Relaxed structures from a DFT study of Al(CH3CH(CH2)CH3)3 adsorbed on Al-terminated RuAl(100) precovered with 14.9 Al per nm²

They can include metastable forms and reference structures, such as a clean host or a free molecule. Learned potentials proposed many of the starting structures, and made any amorphous part.

A slab (Al97C12H27Ru54), relaxed in rev-vdW-DF2 with the first 72 atoms held:
190
Lattice="12.6974 0 0 0 12.6974 0 0 0 30" pbc="T T F"
Al 0 0 6
Al 4.233 0 6
Al 8.465 0 6
Al 2.116 2.116 6
Al 6.349 2.116 6
Al 10.581 2.116 6
Al 0 4.233 6
Al 4.233 4.233 6
Al 8.465 4.233 6
Al 2.116 6.349 6
Al 6.349 6.349 6
Al 10.581 6.349 6
Al 0 8.465 6
Al 4.233 8.465 6
Al 8.465 8.465 6
Al 2.116 10.581 6
Al 6.349 10.581 6
Al 10.581 10.581 6
Ru 2.116 0 7.496
Ru 6.349 0 7.496
Ru 10.581 0 7.496
Ru 0 2.116 7.496
Ru 4.233 2.116 7.496
Ru 8.465 2.116 7.496
Ru 2.116 4.233 7.496
Ru 6.349 4.233 7.496
Ru 10.581 4.233 7.496
Ru 0 6.349 7.496
Ru 4.233 6.349 7.496
Ru 8.465 6.349 7.496
Ru 2.116 8.465 7.496
Ru 6.349 8.465 7.496
Ru 10.581 8.465 7.496
Ru 0 10.581 7.496
Ru 4.233 10.581 7.496
Ru 8.465 10.581 7.496
Al 0 0 8.993
Al 4.233 0 8.993
Al 8.465 0 8.993
Al 2.116 2.116 8.993
Al 6.349 2.116 8.993
Al 10.581 2.116 8.993
Al 0 4.233 8.993
Al 4.233 4.233 8.993
Al 8.465 4.233 8.993
Al 2.116 6.349 8.993
Al 6.349 6.349 8.993
Al 10.581 6.349 8.993
Al 0 8.465 8.993
Al 4.233 8.465 8.993
Al 8.465 8.465 8.993
Al 2.116 10.581 8.993
Al 6.349 10.581 8.993
Al 10.581 10.581 8.993
Ru 2.116 0 10.489
Ru 6.349 0 10.489
Ru 10.581 0 10.489
Ru 0 2.116 10.489
Ru 4.233 2.116 10.489
Ru 8.465 2.116 10.489
Ru 2.116 4.233 10.489
Ru 6.349 4.233 10.489
Ru 10.581 4.233 10.489
Ru 0 6.349 10.489
Ru 4.233 6.349 10.489
Ru 8.465 6.349 10.489
Ru 2.116 8.465 10.489
Ru 6.349 8.465 10.489
Ru 10.581 8.465 10.489
Ru 0 10.581 10.489
Ru 4.233 10.581 10.489
Ru 8.465 10.581 10.489
Al 6.325 2.134 11.947
Al 10.6 2.097 11.943
Al 0.02 4.213 11.944
Al 8.448 4.25 11.943
Al 2.136 6.331 11.944
Al 10.563 6.367 11.943
Al 4.253 8.448 11.946
Al 12.68 8.484 11.944
Al 2.097 10.604 11.949
Al 6.365 10.563 11.946
Al 8.482 12.676 11.945
Al 4.21 0.021 11.95
Al 2.116 2.116 11.984
Al 4.235 4.231 11.982
Al 6.349 6.35 11.98
Al 8.464 8.464 11.979
Al 10.581 10.582 11.98
Al 0.002 12.695 11.983
Ru 8.466 2.111 13.435
Ru 10.584 4.233 13.438
Ru 0.001 6.349 13.437
Ru 2.118 8.466 13.439
Ru 4.232 10.585 13.444
Ru 6.344 12.696 13.442
Ru 2.108 0.016 13.579
Ru 0.005 2.107 13.557
Ru 4.218 2.124 13.576
Ru 2.126 4.229 13.558
Ru 6.349 4.237 13.556
Ru 4.242 6.344 13.562
Ru 8.46 6.355 13.56
Ru 6.358 8.46 13.563
Ru 10.573 8.472 13.553
Ru 8.468 10.569 13.558
Ru 12.691 10.587 13.564
Ru 10.586 12.687 13.563
Al 8.419 0.033 14.759
Al 6.389 2.072 14.757
Al 10.54 2.156 14.756
Al 8.511 4.188 14.754
Al 12.663 4.269 14.757
Al 10.624 6.313 14.755
Al 2.075 6.392 14.76
Al 0.039 8.422 14.757
Al 4.194 8.511 14.763
Al 2.159 10.541 14.766
Al 6.307 10.623 14.772
Al 4.273 12.655 14.782
Al 12.692 -0.001 14.918
Al 2.101 2.134 14.931
Al 4.241 4.238 14.909
Al 6.354 6.347 14.904
Al 8.468 8.462 14.914
Al 10.576 10.575 14.905
Al 10.414 0.148 16.644
Al 6.518 4.077 16.628
Al 10.591 4.241 16.636
Al 4.086 6.509 16.639
Al 0.148 10.421 16.639
Al 6.351 0.001 16.7
Al 4.39 1.972 16.675
Al 8.46 2.107 16.65
Al 12.519 2.267 16.671
Al 1.97 4.415 16.662
Al 8.625 6.186 16.655
Al -0.001 6.35 16.657
Al 10.742 8.31 16.669
Al 2.118 8.467 16.671
Al 6.196 8.613 16.665
Al 4.23 10.58 16.706
Al 8.311 10.729 16.669
Al 2.26 12.545 16.69
Al 4.274 4.254 18.148
Al 2.099 2.152 18.157
Al 6.353 6.327 18.164
Al 8.469 8.45 18.186
Al 10.589 10.585 18.177
Al 12.664 12.668 18.165
H 1.969 6.232 19.067
H 9.21 3.882 19.168
H 11.626 4.359 19.376
H 10.835 1.975 19.493
H 0.364 8.013 19.809
H 2.803 8.409 19.946
H 8.462 2.517 20.046
H 12.351 6.388 19.974
C 9.247 3.292 20.101
H 3.235 1.057 20.178
C 1.845 6.444 20.154
C 10.638 2.683 20.327
C 11.727 3.766 20.313
C 0.451 7.05 20.342
H 3.927 7.088 20.367
C 2.911 7.479 20.534
Al 0.995 3.447 20.566
H 8.988 3.977 20.927
H 3.115 4.858 20.887
C 2.041 5.124 20.923
H 0.858 0.97 21.116
H 11.49 4.5 21.114
C 3.006 1.129 21.268
H 2.339 11.746 21.326
C 1.601 1.727 21.431
H 4.106 3.015 21.449
H 0.257 7.245 21.411
H 9.823 1.126 21.626
C 10.628 1.879 21.631
H 2.825 7.745 21.601
H 4.078 11.956 21.666
H 11.578 1.356 21.804
H 5.089 1.564 21.764
C 3.079 12.397 21.818
C 4.09 2.008 21.894
H 1.849 5.324 22.002
H 1.413 1.882 22.517
H 10.451 2.549 22.489
H 2.865 12.388 22.9
H 3.91 2.126 22.976

A slab (Al97C12H27Ru54), relaxed in rev-vdW-DF2 with the first 72 atoms held:
190
Lattice="12.6974 0 0 0 12.6974 0 0 0 30" pbc="T T F"
Al 0 0 6
Al 4.233 0 6
Al 8.465 0 6
Al 2.116 2.116 6
Al 6.349 2.116 6
Al 10.581 2.116 6
Al 0 4.233 6
Al 4.233 4.233 6
Al 8.465 4.233 6
Al 2.116 6.349 6
Al 6.349 6.349 6
Al 10.581 6.349 6
Al 0 8.465 6
Al 4.233 8.465 6
Al 8.465 8.465 6
Al 2.116 10.581 6
Al 6.349 10.581 6
Al 10.581 10.581 6
Ru 2.116 0 7.496
Ru 6.349 0 7.496
Ru 10.581 0 7.496
Ru 0 2.116 7.496
Ru 4.233 2.116 7.496
Ru 8.465 2.116 7.496
Ru 2.116 4.233 7.496
Ru 6.349 4.233 7.496
Ru 10.581 4.233 7.496
Ru 0 6.349 7.496
Ru 4.233 6.349 7.496
Ru 8.465 6.349 7.496
Ru 2.116 8.465 7.496
Ru 6.349 8.465 7.496
Ru 10.581 8.465 7.496
Ru 0 10.581 7.496
Ru 4.233 10.581 7.496
Ru 8.465 10.581 7.496
Al 0 0 8.993
Al 4.233 0 8.993
Al 8.465 0 8.993
Al 2.116 2.116 8.993
Al 6.349 2.116 8.993
Al 10.581 2.116 8.993
Al 0 4.233 8.993
Al 4.233 4.233 8.993
Al 8.465 4.233 8.993
Al 2.116 6.349 8.993
Al 6.349 6.349 8.993
Al 10.581 6.349 8.993
Al 0 8.465 8.993
Al 4.233 8.465 8.993
Al 8.465 8.465 8.993
Al 2.116 10.581 8.993
Al 6.349 10.581 8.993
Al 10.581 10.581 8.993
Ru 2.116 0 10.489
Ru 6.349 0 10.489
Ru 10.581 0 10.489
Ru 0 2.116 10.489
Ru 4.233 2.116 10.489
Ru 8.465 2.116 10.489
Ru 2.116 4.233 10.489
Ru 6.349 4.233 10.489
Ru 10.581 4.233 10.489
Ru 0 6.349 10.489
Ru 4.233 6.349 10.489
Ru 8.465 6.349 10.489
Ru 2.116 8.465 10.489
Ru 6.349 8.465 10.489
Ru 10.581 8.465 10.489
Ru 0 10.581 10.489
Ru 4.233 10.581 10.489
Ru 8.465 10.581 10.489
Al 4.211 0.02 11.944
Al 6.329 2.138 11.945
Al 10.602 2.095 11.944
Al 0.02 4.211 11.944
Al 8.443 4.248 11.941
Al 2.139 6.33 11.945
Al 10.566 6.371 11.943
Al 4.249 8.443 11.943
Al 12.676 8.484 11.946
Al 2.095 10.602 11.945
Al 6.373 10.565 11.946
Al 8.483 12.674 11.947
Al 0.002 0.003 11.983
Al 2.113 2.114 11.982
Al 4.234 4.236 11.982
Al 6.345 6.346 11.979
Al 8.47 8.472 11.984
Al 10.575 10.575 11.986
Ru 6.348 0.002 13.437
Ru 8.462 2.118 13.435
Ru 10.582 4.228 13.431
Ru 0.004 6.35 13.435
Ru 2.119 8.466 13.435
Ru 4.228 10.583 13.432
Ru 8.459 6.348 13.538
Ru 6.35 8.459 13.545
Ru 2.108 0.006 13.573
Ru 0.006 2.109 13.575
Ru 4.226 2.125 13.552
Ru 2.126 4.227 13.554
Ru 6.34 4.243 13.573
Ru 4.244 6.341 13.576
Ru 10.58 8.468 13.588
Ru 8.471 10.576 13.603
Ru 12.69 10.59 13.557
Ru 10.588 12.688 13.553
Al 8.426 0.064 14.765
Al 6.385 2.074 14.766
Al 10.531 2.152 14.76
Al 8.508 4.191 14.757
Al 12.661 4.282 14.755
Al 10.62 6.289 14.751
Al 2.075 6.389 14.764
Al 0.061 8.428 14.762
Al 4.189 8.512 14.762
Al 2.156 10.534 14.766
Al 6.285 10.621 14.757
Al 4.279 12.661 14.759
Al 2.124 2.123 14.906
Al 4.227 4.225 14.919
Al 6.364 6.361 14.912
Al 8.451 8.438 14.895
Al 10.599 10.59 14.917
Al 12.689 12.693 14.924
Al 12.551 2.283 16.61
Al 4.096 6.498 16.642
Al 10.745 8.295 16.582
Al 8.309 10.733 16.566
Al 2.279 12.554 16.621
Al 10.405 0.185 16.715
Al 4.39 1.953 16.686
Al 8.453 2.13 16.7
Al 6.498 4.092 16.651
Al 10.585 4.222 16.657
Al 1.956 4.393 16.678
Al 8.631 6.163 16.662
Al 0.002 6.352 16.669
Al 2.129 8.455 16.703
Al 6.166 8.624 16.658
Al 0.182 10.412 16.712
Al 4.228 10.591 16.695
Al 6.351 12.692 16.681
Al 0.03 0.046 18.113
Al 8.479 8.479 18.061
Al 10.545 10.544 18.105
Al 2.091 2.102 18.163
Al 4.239 4.243 18.182
Al 6.366 6.367 18.163
H 10.126 6.258 19.133
H 6.919 10.25 19.231
H 12.41 5.431 19.714
H 11.193 4.136 19.885
H 8.44 12.003 20.089
H 6.759 12.59 20.07
C 10.404 6.162 20.207
H 11.851 7.764 20.222
H 0.33 9.662 20.232
C 11.521 5.112 20.285
C 6.933 10.429 20.331
H 4.826 11.025 20.298
H 12.056 11.917 20.405
C 7.442 11.858 20.534
H 8.835 4.684 20.578
H 5.09 9.286 20.598
Al 9.851 9.26 20.608
C 10.881 7.533 20.705
C 5.481 10.295 20.804
H 8.325 6.365 20.869
H 7.378 8.378 20.872
H 1.534 10.763 20.944
C 9.169 5.664 20.959
C 7.848 9.373 20.979
C 0.554 10.287 21.111
H 11.836 4.958 21.331
C 12.16 11.331 21.35
H 7.514 12.098 21.608
C 10.793 10.716 21.652
H 11.128 7.443 21.786
H 10.058 11.523 21.818
H 5.407 10.469 21.89
H 9.395 5.548 22.032
H 0.649 9.616 21.981
H 7.869 9.564 22.076
H 0.837 0.134 22.157
C 12.59 12.331 22.428
H 11.823 0.408 22.579
H 10.866 10.177 22.626
H 0.048 11.819 23.392

A slab (Al97C12H27Ru54), relaxed in rev-vdW-DF2 with the first 72 atoms held:
190
Lattice="12.6974 0 0 0 12.6974 0 0 0 30" pbc="T T F"
Al 0 0 6
Al 4.233 0 6
Al 8.465 0 6
Al 2.116 2.116 6
Al 6.349 2.116 6
Al 10.581 2.116 6
Al 0 4.233 6
Al 4.233 4.233 6
Al 8.465 4.233 6
Al 2.116 6.349 6
Al 6.349 6.349 6
Al 10.581 6.349 6
Al 0 8.465 6
Al 4.233 8.465 6
Al 8.465 8.465 6
Al 2.116 10.581 6
Al 6.349 10.581 6
Al 10.581 10.581 6
Ru 2.116 0 7.496
Ru 6.349 0 7.496
Ru 10.581 0 7.496
Ru 0 2.116 7.496
Ru 4.233 2.116 7.496
Ru 8.465 2.116 7.496
Ru 2.116 4.233 7.496
Ru 6.349 4.233 7.496
Ru 10.581 4.233 7.496
Ru 0 6.349 7.496
Ru 4.233 6.349 7.496
Ru 8.465 6.349 7.496
Ru 2.116 8.465 7.496
Ru 6.349 8.465 7.496
Ru 10.581 8.465 7.496
Ru 0 10.581 7.496
Ru 4.233 10.581 7.496
Ru 8.465 10.581 7.496
Al 0 0 8.993
Al 4.233 0 8.993
Al 8.465 0 8.993
Al 2.116 2.116 8.993
Al 6.349 2.116 8.993
Al 10.581 2.116 8.993
Al 0 4.233 8.993
Al 4.233 4.233 8.993
Al 8.465 4.233 8.993
Al 2.116 6.349 8.993
Al 6.349 6.349 8.993
Al 10.581 6.349 8.993
Al 0 8.465 8.993
Al 4.233 8.465 8.993
Al 8.465 8.465 8.993
Al 2.116 10.581 8.993
Al 6.349 10.581 8.993
Al 10.581 10.581 8.993
Ru 2.116 0 10.489
Ru 6.349 0 10.489
Ru 10.581 0 10.489
Ru 0 2.116 10.489
Ru 4.233 2.116 10.489
Ru 8.465 2.116 10.489
Ru 2.116 4.233 10.489
Ru 6.349 4.233 10.489
Ru 10.581 4.233 10.489
Ru 0 6.349 10.489
Ru 4.233 6.349 10.489
Ru 8.465 6.349 10.489
Ru 2.116 8.465 10.489
Ru 6.349 8.465 10.489
Ru 10.581 8.465 10.489
Ru 0 10.581 10.489
Ru 4.233 10.581 10.489
Ru 8.465 10.581 10.489
Al 4.218 0.022 11.944
Al 6.327 2.132 11.944
Al 10.601 2.094 11.945
Al 0.022 4.213 11.945
Al 8.446 4.251 11.942
Al 2.137 6.328 11.946
Al 10.559 6.367 11.942
Al 4.254 8.444 11.946
Al 12.678 8.488 11.943
Al 2.096 10.599 11.942
Al 6.37 10.559 11.947
Al 8.488 12.676 11.947
Al 12.693 0 11.981
Al 2.12 2.124 11.983
Al 4.226 4.231 11.986
Al 6.347 6.351 11.983
Al 8.461 8.464 11.982
Al 10.583 10.585 11.982
Ru 8.466 2.112 13.435
Ru 10.575 4.233 13.432
Ru 12.692 6.353 13.431
Ru 2.114 8.473 13.433
Ru 4.235 10.581 13.434
Ru 6.351 12.696 13.439
Ru 2.113 0.005 13.538
Ru 6.344 4.234 13.546
Ru 0.006 2.108 13.56
Ru 4.23 2.12 13.584
Ru 2.118 4.231 13.588
Ru 4.24 6.344 13.572
Ru 8.456 6.353 13.566
Ru 6.356 8.455 13.576
Ru 10.573 8.472 13.55
Ru 8.474 10.572 13.559
Ru 12.693 10.592 13.57
Ru 10.593 12.688 13.579
Al 8.422 0.037 14.767
Al 6.406 2.075 14.765
Al 10.535 2.161 14.761
Al 8.503 4.184 14.76
Al 12.634 4.277 14.752
Al 10.622 6.312 14.759
Al 2.066 6.413 14.752
Al 0.035 8.425 14.76
Al 4.185 8.517 14.762
Al 2.163 10.548 14.764
Al 6.311 10.626 14.765
Al 4.27 12.64 14.762
Al 0.021 0.003 14.918
Al 2.112 2.101 14.901
Al 4.248 4.236 14.909
Al 6.351 6.331 14.918
Al 8.473 8.464 14.912
Al 10.58 10.57 14.914
Al 10.447 0.14 16.64
Al 4.393 1.943 16.602
Al 12.536 2.266 16.642
Al 1.946 4.4 16.563
Al 8.623 6.19 16.645
Al 4.074 6.528 16.636
Al 6.206 8.611 16.635
Al 8.484 2.096 16.706
Al 6.551 4.047 16.699
Al 10.578 4.232 16.669
Al 12.695 6.351 16.675
Al 10.74 8.304 16.684
Al 2.106 8.472 16.675
Al 0.155 10.432 16.653
Al 4.246 10.575 16.701
Al 8.315 10.729 16.673
Al 2.295 12.523 16.703
Al 6.353 12.692 16.693
Al 4.211 4.23 18.048
Al 2.134 2.175 18.093
Al 6.35 6.342 18.141
Al 0.011 0.003 18.17
Al 8.452 8.445 18.179
Al 10.591 10.586 18.184
H 12.382 3.256 19.22
H 3.7 8.381 19.412
H 2.31 6.358 19.469
H 5.074 2.011 19.588
H 10.961 5.195 19.912
H 12.69 5.619 19.868
H 10.188 2.874 20.299
C 12.286 3.506 20.3
C 11.94 4.995 20.378
H 4.766 6.381 20.425
H 3.073 0.803 20.487
Al 2.696 3.999 20.533
C 2.629 6.022 20.476
C 3.79 8.284 20.509
H 4.506 12.445 20.456
H 11.338 1.585 20.744
C 4.977 1.874 20.689
H 6.832 0.71 20.751
C 11.126 2.663 20.841
H 4.685 8.847 20.824
C 4.08 0.656 20.914
C 3.868 6.81 20.924
H 1.028 2.053 21.028
H 7.058 2.46 21.007
C 0.917 3.152 20.99
H 2.905 8.767 20.957
H 1.784 6.295 21.141
C 6.392 1.608 21.216
C 4.366 3.154 21.285
H 5.133 3.953 21.276
H 11.883 5.33 21.428
H 10.955 2.875 21.91
H 3.953 0.465 21.993
H 0.845 3.463 22.058
H 6.379 1.453 22.308
H 4.152 2.969 22.36
C 4.085 6.691 22.435
H 4.171 5.641 22.753
H 5.001 7.214 22.751
H 3.237 7.14 22.977
